Relaxed structures: amorphous SiO2/HfO2 with an oxide layer of 75% Pa and 25% Zr

Each slab has the added oxide between SiO2 below and HfO2 above. Learned potentials melted, quenched and relaxed it. DFT then relaxed only its middle, for up to 12 steps.

A slab (Hf24O115Pa6Si24Zr2), relaxed in r2SCAN:
171
Lattice="10.5 0 0 0 10.5 0 0 0 29" pbc="T T F"
O 8.124 0.929 5.013
O 9.106 3.44 5.213
O 7.974 6.078 5.157
O 7.489 8.835 5.23
O 5.513 0.102 5.326
O 0.269 1.223 5.285
Si 9.298 1.867 5.651
Si 7.098 10.354 5.674
O 2.879 0.58 5.825
O 4.642 2.486 5.918
Si 8.251 4.642 5.935
O 5.643 7.14 5.95
Si 7.268 7.373 5.91
O 6.774 4.021 6.135
O 1.047 9.253 6.089
Si 1.318 0.357 6.205
Si 4.408 0.924 6.209
O 4.247 4.987 6.172
O 2.831 7.26 6.269
Si 5.257 3.793 6.604
Si 4.265 6.544 6.592
Si 1.547 7.996 6.996
O 7.22 0.104 7.286
O 9.171 1.807 7.271
O 9.016 5.047 7.324
O 0.276 7.023 7.278
O 8.074 7.434 7.344
O 1.049 0.831 7.742
O 4.71 0.629 7.799
Si 9.333 6.546 7.898
O 5.75 8.758 8.103
O 5.366 3.629 8.216
O 4.401 6.579 8.214
Si 6.03 10.327 8.34
Si 10.263 1.562 8.423
O 2.059 8.61 8.403
O 2.837 3.448 8.776
O 0.223 3.036 8.96
Si 5.215 7.623 9.134
Si 4.342 3.264 9.42
O 9.164 6.601 9.485
O 9.395 0.842 9.654
O 6.717 0.162 9.767
Si 1.533 3.506 9.77
O 6.465 6.927 9.908
Si 2.574 8.755 9.925
O 4.151 8.355 10.104
O 4.258 1.834 10.243
O 1.452 5.011 10.393
Si 7.857 6.26 10.393
O 2.457 10.303 10.359
O 4.836 4.335 10.525
Si 8.145 0.283 10.561
O 1.647 7.671 10.709
O 7.853 4.693 10.756
O 1.778 2.335 10.866
Si 2.953 1.208 11.03
O 8.637 9.336 11.131
Si 1.906 6.232 11.383
O 3.484 6.167 11.703
O 7.761 1.143 11.907
O 8.301 6.872 11.86
Si 4.492 4.953 11.954
O 10.49 3.874 12.427
Si 8.316 8.415 12.432
O 3.008 0.987 12.619
O 5.807 5.607 12.684
Pa 8.614 4.395 12.763
O 3.8 3.845 12.884
O 1.204 6.136 12.855
O 6.925 8.825 13.143
O 1.496 9.088 13.053
Si 6.95 1.461 13.31
O 7.183 3.07 13.416
O 5.383 1.322 13.552
O 9.343 8.429 13.679
Pa 1.406 0.392 14.025
Hf 1.028 4.37 14.198
Si 6.104 5.848 14.275
Hf 0.746 7.732 14.309
O 7.713 5.75 14.394
O 1.89 2.544 14.519
O 7.605 0.712 14.613
Pa 4.105 2.694 14.686
O 10.102 1.205 14.845
O 9.605 3.799 14.75
O 5.561 7.18 15.039
O 5.249 4.752 15.097
O 0.121 5.972 15.147
Pa 7.259 9.066 15.293
O 2.678 4.775 15.355
O 2.877 0.168 15.529
O 2.496 7.554 15.454
O 0.684 9.307 15.55
Zr 3.897 6.176 16.089
O 7.565 3.577 16.346
O 8.454 7.566 16.303
Pa 8.908 1.819 16.395
O 4.857 2.61 16.523
Pa 8.927 5.341 16.47
O 5.756 9.489 16.533
Zr 2.346 9.174 16.828
O 8.466 10.116 16.936
O 10.095 3.83 17.436
O 3.799 7.671 17.62
O 4.325 5.087 17.806
O 10.278 6.608 17.796
O 10.403 1.388 17.913
Hf 5.932 3.61 18.006
O 7.322 5.397 18.074
Hf 9.211 8.431 18.072
O 3.67 10.267 18.119
O 7.366 1.996 18.196
O 0.653 9.244 18.18
Hf 5.258 8.917 18.419
O 7.186 8.227 18.535
O 4.96 2.406 19.261
Hf 0.19 3.194 19.265
Hf 0.497 0.258 19.569
O 1.833 1.904 19.554
Hf 3.784 6 19.573
Hf 7.705 0.852 19.733
Hf 3.667 1.008 19.686
Hf 0.404 6.282 19.732
Hf 7.151 6.478 19.734
O 2.181 7.125 19.735
O 5.262 7.358 19.82
O 1.778 4.589 19.905
O 9.103 7.293 19.9
O 9.08 9.871 19.872
O 5.701 10.239 19.97
O 9.376 1.903 20.141
O 9.498 4.631 20.083
O 5.718 4.819 20.068
O 2.203 9.965 20.235
O 0.396 0.595 21.75
O 3.896 0.602 21.746
O 7.396 0.603 21.748
O 0.4 5.845 21.753
O 3.897 5.854 21.751
O 7.396 5.855 21.754
O 0.398 3.319 21.944
O 3.897 3.328 21.947
O 7.4 3.329 21.942
O 0.397 8.569 21.935
O 3.898 8.576 21.949
O 7.396 8.576 21.947
Hf 2.147 4.441 22.236
Hf 5.648 4.445 22.232
Hf 9.15 4.443 22.235
Hf 2.146 9.69 22.228
Hf 5.646 9.693 22.234
Hf 9.147 9.692 22.229
Hf 0.396 1.852 23.335
Hf 3.896 1.855 23.332
Hf 7.397 1.858 23.331
Hf 0.397 7.107 23.333
Hf 3.896 7.105 23.337
Hf 7.396 7.108 23.338
O 2.145 0.56 23.7
O 5.644 0.565 23.703
O 9.146 0.562 23.702
O 2.149 5.812 23.708
O 5.645 5.814 23.706
O 9.147 5.814 23.706
O 2.145 3.001 23.764
O 5.649 3.005 23.756
O 9.147 3.004 23.761
O 2.142 8.254 23.759
O 5.647 8.256 23.765
O 9.15 8.256 23.758

A slab (Hf24O115Pa6Si24Zr2), relaxed in r2SCAN:
171
Lattice="10.5 0 0 0 10.5 0 0 0 29" pbc="T T F"
O 7.371 4.934 5.088
O 4.651 5.591 5.06
O 1.428 1.684 5.335
O 9.384 2.866 5.33
O 2.756 3.813 5.296
O 6.246 7.569 5.274
O 9.777 0.232 5.599
Si 6.162 5.963 5.577
O 4.251 1.66 5.762
Si 10.389 1.69 5.903
O 6.855 2.518 5.94
Si 8.045 3.649 5.916
Si 3.29 5.213 5.879
O 2.093 6.323 5.891
O 6.211 10.37 5.901
Si 2.782 2.344 5.984
O 8.3 8.687 6.048
O 0.492 8.458 6.238
Si 6.706 8.83 6.221
Si 5.757 1.38 6.375
Si 9.676 9.382 6.483
Si 1.117 7.121 6.929
O 6.214 5.723 7.182
O 8.59 4.231 7.356
O 3.717 4.89 7.409
O 10.267 6.33 7.415
O 10.495 1.789 7.535
O 2.528 2.356 7.603
O 6.161 8.542 7.717
O 5.701 1.542 7.988
O 9.468 9.701 8.054
O 0.676 4.146 8.22
Si 9.78 4.975 8.181
Si 5.046 5.304 8.214
O 2.06 7.514 8.201
Si 1.121 2.605 8.377
O 3.906 9.2 8.742
Si 5.213 8.226 8.969
O 5.413 4.019 9.085
O 4.774 6.656 9.063
Si 5.402 2.413 9.334
Si 2.459 8.646 9.268
Si 10.005 9.322 9.533
O 1.124 9.566 9.451
O 9.594 7.775 9.612
O 9.367 5.221 9.714
O 1.334 2.068 9.868
O 4.008 1.919 9.979
O 6.588 2.233 10.409
O 5.997 8.451 10.374
Si 9.312 6.556 10.609
Si 2.638 1.82 10.819
O 2.903 8.241 10.784
O 9.373 9.954 10.919
O 7.81 6.594 11.183
O 2.505 0.347 11.476
Si 6.602 7.59 11.617
O 10.495 6.706 11.712
O 2.569 2.974 11.932
Si 6.885 2.315 11.996
Si 2.776 9.344 11.992
O 7.714 0.943 12.249
Si 8.457 10.043 12.284
O 7.659 3.63 12.537
O 5.553 6.764 12.521
O 7.428 8.743 12.473
O 1.481 8.73 12.745
O 5.485 2.204 12.817
Si 0.934 7.209 12.919
O 0.012 4.349 12.999
O 4.04 9.412 12.986
Zr 1.889 3.965 13.449
O 2.11 6.145 13.404
O 9.108 9.847 13.785
Hf 8.9 4.166 14.003
O 4.162 4.066 14.098
O 9.17 2.153 14.16
Si 5.013 2.646 14.313
O 8.2 6.12 14.342
O 0.05 7.405 14.262
Pa 4.75 6.245 14.512
O 6.368 0.231 14.663
O 1.43 2.565 14.711
O 3.978 1.52 14.912
O 5.979 7.952 14.906
Pa 8.376 8.039 14.903
Pa 4.624 9.822 14.998
O 3.35 7.792 15.155
O 6.337 2.838 15.278
Pa 8.195 1.222 15.565
O 0.273 5.124 15.74
O 6.102 5.384 15.855
Pa 1.476 6.84 15.992
Zr 1.725 1.375 16.189
O 3.097 5.449 16.178
O 10.327 0.551 16.326
O 8.714 3.543 16.287
O 2.895 10.154 16.285
O 7.638 9.412 16.416
O 9.94 8.041 16.576
Pa 6.611 4.092 17.418
O 7.463 1.473 17.518
Hf 10.15 4.351 17.546
O 1.639 2.969 17.558
O 4.708 3.12 17.696
O 1.724 8.257 17.819
O 4.967 8.505 17.886
Hf 10.373 9.524 17.905
O 4.912 0.481 18.024
O 8.522 5.487 17.988
O 1.308 5.653 18.035
O 1.511 0.364 18.223
Hf 3.214 4.516 18.193
O 4.988 5.588 18.179
Hf 6.66 9.813 18.202
Hf 3.301 9.648 18.417
O 8.664 10.197 18.642
O 9.969 2.862 18.954
O 6.769 3.036 19.335
O 6.988 8.148 19.304
O 10.16 8.127 19.405
Hf 8.469 1.536 19.52
Hf 1.391 1.885 19.547
Hf 4.923 1.915 19.486
Hf 5.111 7.072 19.497
Hf 8.524 6.766 19.61
Hf 1.451 7.031 19.596
O 3.146 3.041 19.683
O 3.272 8.205 19.823
O 3.136 5.698 19.924
O 3.259 0.521 20.012
O 6.618 0.505 20.001
O 10.312 0.659 20.124
O 10.268 5.695 20.085
O 6.747 5.805 20.092
O 1.483 1.68 21.68
O 4.977 1.678 21.674
O 8.486 1.681 21.673
O 1.483 6.928 21.677
O 4.981 6.929 21.677
O 8.484 6.932 21.674
O 1.481 4.406 21.87
O 4.978 4.407 21.866
O 8.48 4.409 21.867
O 1.484 9.655 21.869
O 4.979 9.657 21.873
O 8.483 9.661 21.869
Hf 3.231 0.275 22.166
Hf 6.731 0.275 22.16
Hf 10.234 0.277 22.161
Hf 3.23 5.527 22.162
Hf 6.73 5.526 22.16
Hf 10.23 5.526 22.16
Hf 1.48 2.942 23.262
Hf 4.979 2.941 23.256
Hf 8.48 2.94 23.255
Hf 1.481 8.191 23.26
Hf 4.981 8.19 23.261
Hf 8.482 8.193 23.257
O 3.232 1.652 23.635
O 6.732 1.651 23.625
O 10.231 1.651 23.632
O 3.23 6.901 23.632
O 6.732 6.902 23.629
O 10.231 6.903 23.628
O 3.231 4.093 23.688
O 6.728 4.091 23.682
O 10.228 4.092 23.686
O 3.229 9.342 23.692
O 6.731 9.342 23.686
O 10.232 9.344 23.686

A slab (Hf24O115Pa6Si24Zr2), relaxed in r2SCAN:
171
Lattice="10.5 0 0 0 10.5 0 0 0 30" pbc="T T F"
O 0.847 8.879 5.226
O 0.932 1.259 5.442
O 0.265 6.257 5.553
O 2.784 7.264 5.569
Si 1.23 7.497 5.996
O 1.045 3.868 6.147
Si 0.783 10.255 6.077
O 8.918 4.305 6.215
O 5.348 8.243 6.178
O 4.71 5.647 6.306
Si 4.135 7.156 6.425
Si 10.377 4.962 6.46
Si 1.398 2.364 6.571
O 9.794 10.191 6.674
O 8.168 1.87 6.797
O 2.973 2.084 6.872
O 4.761 0.127 6.963
O 6.418 3.913 6.993
O 2.071 10.156 7.096
Si 7.937 3.423 7.17
Si 5.804 9.42 7.247
O 7.31 9.97 7.178
Si 8.584 0.428 7.421
Si 3.33 0.616 7.502
Si 5.347 4.935 7.622
O 1.03 7.616 7.626
O 0.608 2.029 7.952
O 10.328 5.417 8.022
O 3.703 7.353 7.984
O 4.253 4.157 8.531
O 5.888 6.121 8.644
O 8.192 3.64 8.744
Si 0.256 6.779 8.791
O 5.713 8.797 8.75
O 9.165 0.664 8.942
Si 4.938 7.411 9.041
O 3.46 0.611 9.109
Si 10.448 1.544 9.322
O 9.473 7.591 9.401
Si 3.913 3.666 10.038
O 2.567 2.775 10.106
O 1.193 6.468 10.083
O 1.004 0.645 10.156
Si 2.582 1.161 10.344
O 10.13 2.784 10.285
Si 8.726 3.58 10.255
O 5.084 2.7 10.62
O 4.568 7.372 10.593
O 8.227 9.454 10.799
Si 9.205 8.177 10.907
O 7.669 2.721 11.05
O 3.658 4.931 10.992
O 8.884 4.947 11.042
O 0.266 8.447 11.52
Si 1.097 7.007 11.631
Si 6.255 2.441 11.708
Si 3.961 6.353 11.684
O 2.784 0.676 11.845
O 8.639 7.145 12.008
O 6.468 0.872 12.06
Si 7.741 10.325 12.123
O 2.596 7.041 12.217
Si 9.055 5.605 12.534
O 9.155 0.529 12.555
O 0.282 5.979 12.614
Pa 0.818 0.552 12.889
O 6.006 3.521 12.908
O 4.984 6.055 12.887
O 7.188 9.173 13.089
O 1.243 2.576 13.319
Si 5.985 5.002 13.599
O 7.491 5.716 13.557
O 9.372 4.357 13.652
O 1.658 9.428 13.875
Pa 1.004 4.186 14.665
Zr 7.502 8.43 14.84
O 0.07 0.61 14.954
O 2.767 5.29 14.96
O 4.568 0.813 15.076
O 9.502 8.545 15.075
O 5.719 4.829 15.188
O 7.356 0.046 15.549
O 5.649 8.797 15.524
O 10.295 5.619 15.723
Pa 8.339 4.832 15.752
Pa 0.878 9.012 15.809
Si 5.69 10.379 15.767
O 9.991 3.154 15.957
O 2.385 3.04 16.136
O 7.557 6.809 16.221
Pa 9.092 1.278 16.445
O 7.485 2.877 16.407
Hf 3.976 4.858 16.502
Hf 3.576 1.535 16.694
O 1.605 7.422 17.008
O 2.232 10.371 16.966
O 4.861 6.484 17.121
O 4.829 3.101 17.15
O 5.38 0.284 17.306
O 10.133 10.168 17.295
O 7.869 4.948 17.914
Hf 6.627 3.192 18.314
Pa 6.51 6.855 18.286
O 7.963 1.3 18.396
O 2.723 4.91 18.36
O 7.818 8.738 18.521
O 0.033 1.822 18.63
O 2.661 1.764 18.671
Hf 1.155 0.029 18.828
O 0.061 5.021 18.758
Hf 1.207 6.72 18.81
O 5.254 8.611 18.845
O 5.55 4.891 18.93
O 0.331 8.559 19.035
Hf 1.355 3.406 19.073
Zr 6.457 10.302 19.099
O 5.583 1.702 19.259
O 7.954 3.349 20.044
O 7.989 6.731 20.043
O 2.738 6.931 20.039
O 2.721 10.096 20.019
Hf 9.085 1.602 20.231
Hf 9.118 5.05 20.246
Hf 4.026 5.073 20.246
Hf 9.123 8.555 20.183
Hf 3.946 1.698 20.348
Hf 3.953 8.538 20.351
O 7.976 10.348 20.534
O 10.496 0.02 20.623
O 2.633 3.449 20.558
O 10.46 3.322 20.727
O 10.43 6.75 20.723
O 5.165 6.79 20.753
O 5.156 10.311 20.79
O 5.06 3.39 20.869
O 4.011 1.598 22.394
O 9.258 1.596 22.39
O 4.006 5.09 22.396
O 9.255 5.09 22.398
O 4.009 8.589 22.397
O 9.257 8.587 22.396
O 1.284 1.592 22.591
O 6.535 1.591 22.586
O 1.281 5.091 22.599
O 6.532 5.09 22.593
O 1.283 8.589 22.594
O 6.533 8.59 22.591
Hf 0.168 3.341 22.883
Hf 5.418 3.34 22.879
Hf 0.169 6.84 22.886
Hf 5.418 6.838 22.88
Hf 0.171 10.341 22.878
Hf 5.421 10.341 22.88
Hf 2.756 1.591 23.978
Hf 8.005 1.591 23.975
Hf 2.754 5.089 23.983
Hf 8.003 5.089 23.981
Hf 2.754 8.589 23.981
Hf 8.004 8.589 23.979
O 4.049 10.343 24.35
O 9.297 10.343 24.345
O 1.606 3.339 24.41
O 4.046 3.34 24.352
O 6.856 3.339 24.404
O 9.297 3.339 24.355
O 1.606 6.842 24.414
O 4.046 6.84 24.351
O 6.855 6.841 24.407
O 9.296 6.84 24.356
O 1.608 10.341 24.404
O 6.858 10.342 24.404
